Relaxed point defects in ZnGeTeO6 (P321)

Each is one defect in a periodic cell, named by the atoms that it adds and removes. Nearby atoms may have rearranged, and its site needn't be the most stable one. Unless it was free, the lattice is the bulk crystal's, which may come from another functional.

Te in place of one Zn atom (Ge9O54Te10Zn8, charge +2), loosely relaxed in r2SCAN:
81
Lattice="8.4855 0 -4.5525 -4.2428 7.3487 -4.5525 4.2428 7.3487 4.5525" pbc="T T T"
O 1.435 9.015 -5.857
O 4.196 4.082 -5.845
O -0.291 6.472 -5.801
O 7.096 8.946 -5.833
O 5.754 11.675 -5.768
O 7.201 3.872 -5.742
O 5.628 6.508 -5.64
O 2.914 6.568 -5.644
O 4.274 8.909 -5.633
Te 1.138 7.338 -4.563
Zn 5.806 10.061 -4.578
Zn 5.787 4.623 -4.532
Te 4.334 7.344 -4.541
O 7.126 0.773 -3.452
O 4.258 5.766 -3.47
O -2.863 8.141 -3.461
O 2.893 8.119 -3.468
O 8.515 13.123 -3.464
O 2.962 3.478 -3.353
O 5.628 8.164 -3.448
O 5.752 3.011 -3.344
O 8.479 3.272 -3.282
O 7.087 5.741 -3.262
O -1.344 5.76 -3.279
O -0.268 8.245 -3.335
O 8.24 8.196 -3.327
O 1.498 10.356 -3.338
O 4.197 10.581 -3.293
O 7.217 10.798 -3.349
O 5.67 13.056 -3.276
O 1.436 5.652 -3.245
Te 4.215 2.45 -2.377
Ge 7.24 2.251 -2.315
Ge -1.668 7.335 -2.256
Te 8.488 9.793 -2.318
Te -0.007 9.862 -2.261
Te 4.233 12.213 -2.309
Ge 7.199 12.421 -2.328
Te -0.021 4.864 -2.177
Te 8.489 4.903 -2.237
Ge 2.978 5.095 -2.235
Ge 6.853 7.344 -2.248
Ge 2.933 9.609 -2.234
O 2.877 1.582 -1.289
O 4.222 4.05 -1.292
O 1.414 8.998 -1.285
O 7.091 8.962 -1.275
O 9.918 9.007 -1.284
O -0.026 11.477 -1.259
O 7.232 3.863 -1.23
O 1.519 4.307 -1.202
O -0.223 6.509 -1.228
O 8.237 6.487 -1.201
O 2.981 11.251 -1.232
O 5.727 11.705 -1.227
O 0.028 1.583 -1.087
O 5.596 6.543 -1.091
O 2.864 6.576 -1.106
O 11.355 6.59 -1.085
O 4.249 8.93 -1.098
O 1.371 13.901 -1.094
Te 0.009 0.004 -0.005
Zn 1.583 2.686 0.008
Zn 5.798 4.637 -0.021
Zn 1.121 7.347 0.035
Te 4.235 7.346 -0.012
Zn 9.626 7.358 -0.036
Zn 5.777 10.067 -0.034
Zn 1.58 12.012 0.031
O 4.26 5.773 1.078
O 2.864 8.119 1.075
O 5.586 8.179 1.064
O 2.99 3.475 1.233
O 8.243 8.176 1.208
O 1.51 10.384 1.216
O 1.428 5.697 1.283
O 7.075 5.74 1.259
O 4.204 10.62 1.301
Ge 6.77 7.36 2.22
Ge 2.943 5.144 2.273
Ge 2.945 9.567 2.273

Te in place of one Zn atom (Ge9O54Te10Zn8, charge +3, atomic moments summing to 0.9 μB), loosely relaxed in r2SCAN:
81
Lattice="8.4855 0 -4.5525 -4.2428 7.3487 -4.5525 4.2428 7.3487 4.5525" pbc="T T T"
O 7.112 8.925 -5.894
O 4.199 4.083 -5.849
O 1.42 8.967 -5.81
O 5.76 11.668 -5.775
O 7.201 3.867 -5.741
O -0.197 6.501 -5.717
O 5.608 6.495 -5.647
O 2.866 6.584 -5.612
O 4.283 8.906 -5.622
Te 1.191 7.339 -4.559
Zn 5.806 10.066 -4.582
Zn 5.793 4.601 -4.52
Te 4.349 7.344 -4.535
O 4.261 5.767 -3.474
O -2.854 8.146 -3.467
O 2.854 8.11 -3.487
O 8.512 13.128 -3.455
O 7.131 0.767 -3.435
O 2.967 3.493 -3.356
O -0.198 8.214 -3.408
O 5.625 8.171 -3.442
O 7.223 10.783 -3.36
O 5.754 2.986 -3.302
O 8.478 3.27 -3.285
O -1.377 5.749 -3.288
O 1.416 5.707 -3.3
O 7.083 5.735 -3.258
O 8.232 8.186 -3.326
O 1.518 10.381 -3.341
O 4.194 10.594 -3.28
O 5.673 13.057 -3.263
Te 4.198 2.453 -2.358
Ge 7.255 2.244 -2.31
Ge -1.689 7.316 -2.273
Te 8.489 9.781 -2.314
Te 0.003 9.869 -2.292
Te 4.255 12.215 -2.277
Ge 7.2 12.396 -2.345
Te -0.049 4.866 -2.198
Te 8.49 4.898 -2.235
Ge 2.987 5.104 -2.241
Ge 6.855 7.337 -2.239
Ge 2.93 9.637 -2.216
O 2.846 1.6 -1.285
O 4.222 4.051 -1.283
O 1.514 4.337 -1.252
O -0.235 6.514 -1.256
O 1.408 9.004 -1.299
O 7.094 8.954 -1.268
O 9.918 9.005 -1.275
O -0.032 11.47 -1.273
O 7.237 3.848 -1.222
O 8.233 6.475 -1.188
O 2.992 11.27 -1.203
O 5.752 11.687 -1.222
O 0.026 1.584 -1.088
O 5.596 6.538 -1.082
O 2.856 6.58 -1.121
O 11.358 6.588 -1.082
O 4.243 8.923 -1.116
O 1.386 13.906 -1.089
Te 0.009 0.007 -0.005
Zn 1.559 2.714 -0.003
Zn 5.816 4.661 -0.021
Zn 1.105 7.343 0.029
Te 4.224 7.345 -0.018
Zn 9.621 7.358 -0.032
Zn 5.785 10.053 -0.032
Zn 1.546 11.995 0.03
O 4.262 5.776 1.076
O 2.852 8.116 1.066
O 5.573 8.191 1.055
O 2.994 3.469 1.207
O 8.238 8.176 1.236
O 1.507 10.373 1.217
O 1.426 5.69 1.276
O 7.101 5.772 1.329
O 4.201 10.622 1.292
Ge 6.743 7.393 2.226
Ge 2.942 5.145 2.268
Ge 2.941 9.559 2.269

Te in place of one Ge atom (Ge8O54Te10Zn9, charge +2), loosely relaxed in r2SCAN:
81
Lattice="8.4855 0 -4.5525 -4.2428 7.3487 -4.5525 4.2428 7.3487 4.5525" pbc="T T T"
O 7.234 3.902 -5.784
O 4.219 4.089 -5.846
O 1.433 8.998 -5.827
O 7.106 8.977 -5.826
O 5.747 11.649 -5.796
O -0.264 6.499 -5.743
O 5.607 6.528 -5.644
O 2.887 6.576 -5.631
O 4.282 8.906 -5.646
Zn 1.156 7.323 -4.616
Zn 5.785 4.589 -4.516
Te 4.206 7.373 -4.506
Zn 5.746 10.109 -4.506
O 7.109 0.762 -3.466
O 4.274 5.774 -3.471
O 5.615 8.15 -3.492
O -2.89 8.161 -3.459
O 8.515 13.137 -3.461
O 2.84 8.138 -3.443
O 8.236 8.203 -3.356
O 1.539 10.406 -3.356
O 5.747 3.008 -3.331
O 8.452 3.244 -3.279
O 2.985 3.469 -3.32
O -1.376 5.728 -3.287
O 1.432 5.688 -3.252
O 7.079 5.733 -3.289
O -0.23 8.208 -3.34
O 4.205 10.624 -3.251
O 7.227 10.82 -3.347
O 5.67 13.045 -3.258
Ge 7.188 2.231 -2.277
Te 4.239 2.444 -2.301
Te 8.473 4.885 -2.252
Ge 2.987 5.112 -2.264
Ge 6.839 7.34 -2.28
Te -1.639 7.352 -2.275
Te 8.481 9.799 -2.326
Te 0.056 9.88 -2.336
Ge 7.186 12.452 -2.275
Te 0.065 4.819 -2.237
Ge 2.972 9.601 -2.248
Te 4.242 12.26 -2.22
O 2.84 1.604 -1.262
O 4.23 4.083 -1.276
O 7.092 8.948 -1.296
O 1.412 9.026 -1.292
O 9.911 9.014 -1.29
O -0.053 11.461 -1.287
O 7.234 3.868 -1.22
O 1.538 4.316 -1.187
O -0.227 6.489 -1.223
O 8.235 6.484 -1.233
O 2.979 11.241 -1.2
O 5.752 11.67 -1.205
O 0.006 1.576 -1.087
O 5.604 6.544 -1.095
O 2.869 6.581 -1.092
O 11.303 6.566 -1.111
O 4.268 8.927 -1.086
O 1.355 13.904 -1.058
Zn 1.54 2.707 -0.023
Zn 5.833 4.678 -0.025
Te 4.253 7.346 -0.001
Te 12.663 7.326 -0.046
Zn 9.566 7.351 0.005
Zn 5.841 10.033 -0.019
Zn 1.519 11.973 -0.031
Zn 1.172 7.374 0.054
O 4.25 5.766 1.088
O 2.867 8.12 1.081
O 5.598 8.152 1.092
O 2.983 3.44 1.208
O 8.227 8.201 1.229
O 1.509 10.389 1.209
O 1.41 5.671 1.251
O 7.085 5.748 1.299
O 4.222 10.584 1.273
Ge 2.915 5.12 2.242
Ge 6.822 7.355 2.276
Ge 2.93 9.574 2.265

Ge in place of one O atom (Ge10O53Te9Zn9, charge +2), loosely relaxed in r2SCAN:
81
Lattice="8.4855 0 -4.5525 -4.2428 7.3487 -4.5525 4.2428 7.3487 4.5525" pbc="T T T"
O 7.029 8.986 -5.85
O 7.228 3.873 -5.794
O 4.261 4.057 -5.759
O -0.267 6.492 -5.77
O 1.383 8.955 -5.843
O 5.545 6.504 -5.661
O 2.832 6.594 -5.601
O 4.223 8.879 -5.637
Ge 6.795 12.005 -4.701
Zn 5.913 4.639 -4.457
Te 4.235 7.319 -4.515
Zn 1.08 7.371 -4.526
Zn 5.655 9.838 -4.511
O 8.254 12.951 -3.606
O 7.035 0.687 -3.516
O 4.245 5.739 -3.471
O 2.851 8.131 -3.461
O 5.628 8.105 -3.473
O 5.679 2.97 -3.36
O -2.96 8.066 -3.438
O 8.26 8.23 -3.361
O 1.44 10.402 -3.354
O 8.371 3.138 -3.326
O 2.956 3.475 -3.31
O -1.427 5.746 -3.265
O 1.41 5.721 -3.259
O -0.322 8.204 -3.349
O 4.176 10.646 -3.297
O 7.178 5.711 -3.237
O 7.176 10.765 -3.193
O 5.72 12.992 -3.241
Ge 7.133 2.214 -2.303
Te 4.199 2.458 -2.271
Ge 2.931 5.11 -2.275
Ge -1.698 7.328 -2.254
Ge 6.923 7.325 -2.28
Ge 2.894 9.607 -2.318
Te -0.046 9.782 -2.346
Te 8.535 9.769 -2.274
Te 8.534 4.824 -2.155
Te -0.012 4.917 -2.233
Te 4.197 12.25 -2.225
Ge 7.18 12.412 -1.985
O -0.086 11.505 -1.37
O 2.779 1.605 -1.26
O 7.108 3.802 -1.254
O 4.174 4.089 -1.254
O 1.385 9.03 -1.299
O 7.126 8.964 -1.268
O 9.988 8.993 -1.321
O -0.003 1.516 -1.151
O 1.488 4.33 -1.221
O 11.319 6.378 -1.152
O -0.286 6.518 -1.221
O 5.624 6.582 -1.173
O 8.256 6.579 -1.187
O 4.261 9.008 -1.167
O 2.935 11.231 -1.249
O 2.895 6.599 -1.122
O 5.685 11.662 -1.147
O 1.321 13.859 -1.098
Zn 5.853 4.666 -0.089
Te 4.294 7.435 -0.13
Zn 1.429 2.707 -0.043
Te 12.699 7.347 -0.027
Zn 1.128 7.374 -0.04
Zn 9.491 7.523 0.01
Zn 5.837 10.038 0.04
Zn 1.66 12.022 0.014
O 4.455 5.834 0.945
O 2.923 8.122 1.039
O 5.607 8.186 1.039
O 1.507 5.757 1.122
O 2.897 3.462 1.198
O 1.487 10.4 1.194
O 4.209 10.648 1.248
O 7.092 5.758 1.271
O 8.179 8.22 1.255
Ge 3.057 5.223 1.788
Ge 2.98 9.605 2.204
Ge 6.796 7.364 2.265

Ge in place of one O atom (Ge10O53Te9Zn9, charge +4), loosely relaxed in r2SCAN:
81
Lattice="8.4855 0 -4.5525 -4.2428 7.3487 -4.5525 4.2428 7.3487 4.5525" pbc="T T T"
O 4.194 4.03 -5.866
O 6.996 8.99 -5.853
O 7.223 3.861 -5.785
O -0.241 6.492 -5.808
O 1.417 9 -5.815
O 5.511 6.478 -5.656
O 2.794 6.62 -5.606
O 4.23 8.868 -5.614
Ge 6.781 12.141 -4.704
Zn 5.891 4.638 -4.492
Te 4.204 7.298 -4.501
Zn 1.06 7.365 -4.519
Zn 5.652 9.757 -4.452
O 8.229 12.969 -3.609
O 7.071 0.74 -3.512
O 4.229 5.715 -3.478
O 5.609 8.052 -3.46
O -2.951 8.084 -3.424
O 2.833 8.119 -3.441
O 8.251 8.179 -3.395
O 7.092 10.768 -3.413
O 5.76 3.015 -3.317
O 2.98 3.47 -3.315
O 1.408 5.709 -3.254
O -0.332 8.173 -3.335
O 1.418 10.431 -3.313
O 4.167 10.628 -3.298
O 5.722 12.979 -3.322
O 8.532 3.213 -3.172
O -1.43 5.746 -3.249
O 7.188 5.681 -3.206
Te -0.068 9.747 -2.35
Te 8.508 9.761 -2.377
Ge 7.174 2.22 -2.257
Te 4.232 2.467 -2.277
Ge 2.924 5.099 -2.268
Ge 6.902 7.306 -2.294
Ge 2.878 9.599 -2.304
Te -0.013 4.911 -2.225
Ge -1.713 7.308 -2.23
Te 4.169 12.235 -2.244
Te 8.54 4.859 -2.125
Ge 7.155 12.463 -1.996
O 9.948 9.023 -1.365
O 2.818 1.593 -1.269
O 4.199 4.096 -1.259
O 1.362 9.033 -1.286
O 7.112 8.968 -1.348
O -0.262 11.509 -1.329
O 7.243 3.842 -1.161
O 1.489 4.332 -1.204
O 11.313 6.399 -1.15
O -0.299 6.5 -1.191
O 8.325 6.528 -1.176
O 5.64 6.576 -1.153
O 4.25 9.005 -1.158
O 2.919 11.233 -1.25
O 5.687 11.655 -1.205
O -0.002 1.547 -1.137
O 2.881 6.564 -1.06
O 1.328 13.86 -1.097
Zn 1.487 2.688 -0.082
Zn 5.836 4.659 -0.084
Zn 1.141 7.351 -0.064
Te 4.298 7.442 -0.115
Te 0.002 0.029 -0.026
Zn 9.539 7.611 0.001
Zn 5.837 10.059 0.046
Zn 1.69 12.056 0.023
O 4.464 5.84 0.969
O 5.618 8.201 1.037
O 2.933 3.441 1.145
O 2.909 8.095 1.06
O 1.469 10.409 1.139
O 7.092 5.765 1.247
O 8.21 8.24 1.232
O 4.197 10.648 1.246
O 1.447 5.651 1.261
Ge 3.095 5.17 1.783
Ge 6.818 7.373 2.245
Ge 2.967 9.608 2.196

Ge in place of one O atom (Ge10O53Te9Zn9, charge +6), loosely relaxed in r2SCAN:
81
Lattice="8.4855 0 -4.5525 -4.2428 7.3487 -4.5525 4.2428 7.3487 4.5525" pbc="T T T"
O 4.166 4.119 -5.941
O 7.037 8.861 -5.875
O 1.437 8.979 -5.808
O 7.184 3.927 -5.707
O -0.287 6.454 -5.733
O 2.833 6.551 -5.684
O 5.797 11.637 -5.686
O 5.777 6.674 -5.568
O 4.274 8.9 -5.579
Zn 5.56 4.387 -4.624
Zn 1.099 7.29 -4.598
Te 4.12 7.276 -4.566
Ge 7.171 7.571 -4.631
Zn 5.609 10.157 -4.477
O 7.063 0.758 -3.486
O 4.334 5.715 -3.5
O 8.397 8.209 -3.491
O -3.038 8.269 -3.544
O 8.495 13.16 -3.46
O 5.868 7.885 -3.382
O 2.919 8.052 -3.379
O 7.192 10.738 -3.409
O 5.736 3.009 -3.298
O 8.431 3.232 -3.287
O 2.994 3.479 -3.304
O -0.227 8.181 -3.339
O 1.582 10.313 -3.337
O 5.609 13.008 -3.32
O -1.364 5.74 -3.212
O 4.198 10.558 -3.222
O 1.41 5.743 -3.142
Ge -1.765 7.409 -2.737
Te 8.52 9.853 -2.4
Ge 7.128 12.452 -2.376
Ge 7.145 2.181 -2.289
Te 4.223 2.416 -2.275
Te 0.1 9.801 -2.327
Te 8.597 4.752 -2.178
Ge 2.97 5.069 -2.214
Ge 3.006 9.536 -2.192
Te 4.217 12.223 -2.213
Te 0.015 4.876 -2.146
Ge 6.61 7.512 -1.713
O 8.095 6.485 -1.54
O 2.844 1.561 -1.254
O 1.447 8.939 -1.274
O 9.862 9.016 -1.327
O 7.214 3.902 -1.242
O 4.214 4.042 -1.232
O 7.178 9.082 -1.2
O 3.015 11.165 -1.167
O -0.005 11.371 -1.24
O 5.76 11.666 -1.245
O -0.026 1.574 -1.128
O 1.517 4.315 -1.149
O 11.259 6.539 -1.111
O 4.399 8.807 -1.102
O 5.529 6.379 -0.968
O 2.937 6.539 -1.038
O 1.349 13.89 -1.04
O -0.173 6.43 -0.866
Zn 1.592 2.69 -0.071
Te 12.627 7.335 -0.083
Zn 1.572 12.009 -0.052
Zn 1.425 7.26 0.037
Zn 5.785 4.558 0.076
Te 4.242 7.312 0.132
Zn 9.602 7.395 0.058
Zn 5.757 10.168 0.086
O 2.881 8.147 1.119
O 5.664 8.123 1.069
O 4.266 5.73 1.178
O 8.229 8.172 1.235
O 1.549 10.427 1.194
O 2.979 3.382 1.291
O 1.443 5.587 1.313
O 7.081 5.704 1.288
O 4.203 10.647 1.337
Ge 3.004 5.049 2.319
Ge 6.836 7.311 2.301
Ge 2.937 9.62 2.294

Ge in place of one O atom (Ge10O53Te9Zn9, charge -2), loosely relaxed in r2SCAN:
81
Lattice="8.4855 0 -4.5525 -4.2428 7.3487 -4.5525 4.2428 7.3487 4.5525" pbc="T T T"
O 1.45 9.004 -5.853
O 7.235 3.863 -5.812
O 4.234 4.198 -5.812
O -0.243 6.516 -5.771
O 5.711 6.512 -5.784
O 2.723 6.593 -5.758
O 4.262 8.916 -5.768
O 7.09 8.912 -5.833
O 5.793 11.656 -5.772
Zn 5.831 4.681 -4.684
Te 4.246 7.395 -4.618
Zn 5.77 10.178 -4.583
Zn 1.176 7.353 -4.538
O 5.638 8.564 -3.604
O 7.087 0.803 -3.529
O -2.863 8.146 -3.517
O 8.489 13.145 -3.479
O -1.321 5.731 -3.357
O 2.779 8.221 -3.437
O 5.727 3.081 -3.312
O 8.513 3.23 -3.313
O 2.967 3.435 -3.286
O 7.072 5.511 -3.328
O 1.473 5.617 -3.256
O -0.221 8.194 -3.332
O 8.28 8.312 -3.308
O 1.452 10.384 -3.284
O 4.121 10.706 -3.306
O 7.273 10.887 -3.316
O 5.62 13.005 -3.33
O 4.406 5.577 -2.923
Ge 6.72 7.799 -2.394
Ge 7.2 2.24 -2.319
Te 4.242 2.414 -2.296
Te -0.001 4.891 -2.264
Te 8.535 4.86 -2.266
Ge -1.623 7.329 -2.331
Ge 2.934 9.609 -2.269
Te -0.019 9.773 -2.252
Te 8.575 9.94 -2.297
Ge 7.141 12.517 -2.294
Te 4.221 12.272 -2.233
Ge 2.87 5.009 -2.094
Ge 5.782 5.799 -1.754
O 9.95 9.057 -1.292
O 2.87 1.55 -1.247
O 7.334 3.801 -1.231
O 1.419 4.217 -1.182
O 8.302 6.414 -1.235
O -0.21 6.469 -1.236
O 1.405 9.036 -1.216
O 7.19 9.155 -1.221
O 2.932 11.296 -1.229
O -0.044 11.397 -1.213
O 5.721 11.643 -1.243
O 0.033 1.567 -1.114
O 4.037 3.861 -1.071
O 11.333 6.583 -1.072
O 4.229 9.046 -1.102
O 1.348 13.887 -1.081
O 2.676 6.503 -1
Zn 1.616 2.642 0.031
Zn 1.112 7.337 0.012
Te 4.243 7.335 -0.028
Zn 9.582 7.315 -0.041
Zn 5.781 10.07 0.034
Zn 1.554 12.047 -0.022
Zn 5.688 4.648 0.287
O 2.874 8.131 1.08
O 5.639 8.219 1.148
O 4.224 5.752 1.235
O 8.268 8.189 1.212
O 1.561 10.449 1.203
O 2.961 3.422 1.291
O 1.451 5.667 1.277
O 7.066 5.787 1.296
O 4.217 10.611 1.257
Ge 2.959 5.091 2.326
Ge 6.809 7.371 2.281
Ge 2.996 9.57 2.253
Te 4.233 7.357 4.54

Ge in place of one O atom (Ge10O53Te9Zn9, charge -4), loosely relaxed in r2SCAN:
81
Lattice="8.4855 0 -4.5525 -4.2428 7.3487 -4.5525 4.2428 7.3487 4.5525" pbc="T T T"
O 4.154 4.112 -5.876
O 7.047 9.061 -5.919
O 7.186 3.697 -5.79
O -0.255 6.475 -5.759
O 2.733 6.572 -5.798
O 5.714 6.763 -5.753
O 1.45 8.933 -5.764
O 4.217 9.009 -5.611
Zn 5.581 4.221 -4.571
Zn 5.732 10.118 -4.619
Zn 1.19 7.238 -4.527
Te 4.169 7.406 -4.427
Ge 6.88 6.061 -4.278
O -2.9 8.225 -3.552
O 7.086 0.753 -3.502
O 8.483 13.144 -3.483
O -1.493 5.909 -3.406
O 8.303 8.363 -3.429
O 5.55 8.51 -3.38
O 7.208 10.886 -3.377
O 5.59 12.999 -3.359
O 5.73 2.836 -3.288
O 8.502 3.115 -3.272
O 3.047 3.307 -3.303
O 1.696 5.652 -3.347
O -0.162 8.218 -3.301
O 2.722 8.236 -3.326
O 1.49 10.487 -3.279
O 4.119 10.675 -3.286
O 4.43 5.512 -3.22
Te 8.481 4.962 -2.385
Ge -1.654 7.432 -2.43
Te 8.489 9.866 -2.382
Ge 7.23 2.227 -2.257
Te 0.071 4.843 -2.301
Ge 6.787 7.476 -2.324
Te 0.009 9.858 -2.291
Ge 7.125 12.514 -2.328
Te 4.249 2.34 -2.207
Ge 3.042 5.024 -2.231
Ge 2.925 9.64 -2.22
Te 4.222 12.257 -2.247
O 7.176 3.913 -1.297
O 9.961 4.355 -1.301
O 7.131 9.03 -1.286
O 9.872 9.013 -1.332
O -0.04 11.486 -1.256
O 5.712 11.614 -1.265
O 2.835 1.514 -1.214
O 4.25 3.923 -1.154
O 1.668 4.203 -1.223
O 8.245 6.575 -1.227
O 1.401 9.114 -1.199
O 2.982 11.27 -1.175
O 0.03 1.519 -1.15
O 2.904 6.567 -1.063
O 11.346 6.579 -1.087
O 4.245 8.946 -1.051
O 1.319 13.88 -1.122
O 5.633 6.593 -1.05
O -0.319 6.703 -0.884
Zn 5.845 4.66 -0.053
Zn 1.536 2.719 0.024
Te 4.264 7.344 0.006
Zn 1.248 7.421 0.033
Zn 9.576 7.364 -0.04
Te 12.71 7.361 -0.018
Zn 5.837 10.044 0.008
Zn 1.578 12.083 0.031
O 4.331 5.786 1.107
O 2.882 8.124 1.09
O 5.622 8.152 1.095
O 3.016 3.486 1.207
O 1.62 5.768 1.23
O 1.52 10.46 1.19
O 4.257 10.492 1.228
O 7.051 5.734 1.296
O 8.241 8.121 1.279
Ge 2.974 5.139 2.257
Ge 6.801 7.318 2.284
Ge 2.96 9.576 2.254

Ge in place of one O atom (Ge10O53Te9Zn9, charge +3, atomic moments summing to 0.9 μB), loosely relaxed in r2SCAN:
81
Lattice="8.4855 0 -4.5525 -4.2428 7.3487 -4.5525 4.2428 7.3487 4.5525" pbc="T T T"
O 7.225 3.867 -5.789
O 4.224 4.044 -5.817
O -0.254 6.492 -5.786
O 1.4 8.978 -5.83
O 7.014 8.99 -5.848
O 5.526 6.494 -5.659
O 2.811 6.612 -5.602
O 4.229 8.881 -5.623
Ge 6.777 12.07 -4.705
Zn 5.893 4.636 -4.482
Te 4.218 7.313 -4.509
Zn 1.069 7.371 -4.521
Zn 5.668 9.8 -4.468
O 8.24 12.957 -3.607
O 7.055 0.715 -3.512
O 4.235 5.728 -3.477
O 5.617 8.079 -3.464
O -2.955 8.077 -3.431
O 2.843 8.126 -3.448
O 8.258 8.198 -3.376
O 5.719 2.991 -3.342
O 8.446 3.179 -3.26
O 2.967 3.472 -3.313
O -1.43 5.748 -3.257
O 1.408 5.716 -3.257
O -0.326 8.193 -3.339
O 1.431 10.415 -3.335
O 4.173 10.64 -3.299
O 7.144 10.752 -3.308
O 5.725 12.988 -3.274
O 7.173 5.7 -3.231
Ge 7.153 2.215 -2.28
Te 4.216 2.461 -2.277
Ge 2.926 5.105 -2.274
Ge 6.909 7.318 -2.286
Ge 2.888 9.604 -2.31
Te -0.054 9.768 -2.342
Te 8.523 9.764 -2.331
Te 8.522 4.846 -2.159
Te -0.013 4.916 -2.23
Ge -1.705 7.321 -2.242
Te 4.186 12.244 -2.234
Ge 7.168 12.447 -1.993
O 2.801 1.598 -1.267
O 4.186 4.092 -1.259
O 1.376 9.031 -1.29
O 7.121 8.964 -1.307
O 9.965 9.008 -1.34
O -0.155 11.508 -1.348
O 7.169 3.822 -1.216
O 1.488 4.332 -1.213
O -0.293 6.509 -1.205
O 8.285 6.55 -1.186
O 5.63 6.577 -1.163
O 4.257 9.006 -1.16
O 2.931 11.232 -1.249
O 5.691 11.655 -1.179
O -0.003 1.535 -1.141
O 11.319 6.391 -1.146
O 2.886 6.58 -1.088
O 1.326 13.861 -1.097
Zn 1.466 2.698 -0.063
Zn 5.841 4.66 -0.084
Te 4.294 7.437 -0.121
Zn 1.136 7.356 -0.05
Zn 9.515 7.564 0.004
Zn 5.838 10.046 0.041
Zn 1.675 12.04 0.016
O 4.455 5.835 0.957
O 5.612 8.191 1.039
O 2.915 8.106 1.052
O 2.913 3.452 1.179
O 1.474 5.701 1.196
O 8.195 8.228 1.242
O 1.483 10.404 1.166
O 4.204 10.647 1.25
O 7.093 5.76 1.258
Ge 3.079 5.194 1.798
Ge 2.97 9.606 2.201
Ge 6.808 7.366 2.255
Te 4.23 7.362 4.527

Ge in place of one O atom (Ge10O53Te9Zn9, charge +5, atomic moments summing to 0.8 μB), loosely relaxed in r2SCAN:
81
Lattice="8.4855 0 -4.5525 -4.2428 7.3487 -4.5525 4.2428 7.3487 4.5525" pbc="T T T"
O 4.172 4.13 -5.944
O 7.038 8.852 -5.859
O 1.446 8.968 -5.807
O 7.19 3.929 -5.708
O -0.28 6.455 -5.722
O 2.853 6.558 -5.664
O 5.783 6.657 -5.55
O 4.3 8.885 -5.547
Zn 5.57 4.386 -4.616
Zn 1.111 7.299 -4.596
Ge 7.166 7.559 -4.603
Zn 5.56 10.282 -4.579
Te 4.14 7.278 -4.529
O 7.054 0.74 -3.476
O 4.319 5.695 -3.495
O -3.028 8.232 -3.539
O 8.49 13.148 -3.457
O 2.917 8.059 -3.364
O 8.393 8.177 -3.445
O 7.17 10.742 -3.415
O 5.739 3.003 -3.298
O 8.476 3.127 -3.28
O 2.993 3.462 -3.299
O 5.89 7.827 -3.333
O -0.222 8.183 -3.333
O 1.584 10.323 -3.322
O 5.614 12.992 -3.308
O -1.366 5.735 -3.215
O 4.214 10.554 -3.2
O 1.413 5.737 -3.147
Ge -1.752 7.402 -2.711
Te 8.46 4.846 -2.38
Te 8.507 9.867 -2.407
Ge 7.128 12.462 -2.358
Ge 7.176 2.187 -2.279
Te 4.235 2.405 -2.272
Te 0.085 9.815 -2.331
Te 0.015 4.877 -2.154
Ge 2.972 5.053 -2.214
Ge 3.004 9.539 -2.178
Te 4.218 12.22 -2.2
Ge 6.72 7.49 -1.658
O 9.923 4.357 -1.279
O 8.191 6.54 -1.306
O 1.432 8.955 -1.264
O 9.858 9.046 -1.33
O 2.844 1.561 -1.247
O 7.247 3.852 -1.239
O 4.219 4.033 -1.231
O 1.514 4.303 -1.158
O 7.158 9.124 -1.201
O 3.009 11.17 -1.155
O -0.06 11.379 -1.247
O 5.759 11.679 -1.219
O -0.029 1.56 -1.135
O 2.958 6.54 -1.068
O 11.259 6.539 -1.107
O 4.374 8.82 -1.075
O 5.556 6.387 -0.971
O 1.345 13.885 -1.038
O -0.171 6.463 -0.915
Zn 1.561 2.677 -0.056
Te 12.617 7.327 -0.076
Zn 1.539 12.009 -0.071
Zn 5.84 4.539 0.035
Zn 1.437 7.279 0.001
Zn 9.582 7.351 0.029
Te 4.253 7.296 0.127
Zn 5.747 10.153 0.085
O 5.673 8.116 1.067
O 2.89 8.151 1.111
O 1.492 5.654 1.23
O 4.267 5.722 1.176
O 8.235 8.163 1.246
O 1.536 10.43 1.178
O 2.973 3.37 1.265
O 7.075 5.696 1.313
O 4.198 10.645 1.335
Ge 2.931 5.058 2.284
Ge 6.836 7.309 2.312
Ge 2.932 9.614 2.29
